Relaxed crystal structures

Al3TiN4 (Pm-3m), relaxed in r2SCAN:
{"group": "Pm-3m", "cell": {"a": 4.109}, "sites": [["Al", "3c", 0, 0.5, 0.5], ["Ti", "1a", 0, 0, 0], ["N", "1b", 0.5, 0.5, 0.5], ["N", "3d", 0.5, 0, 0]]}
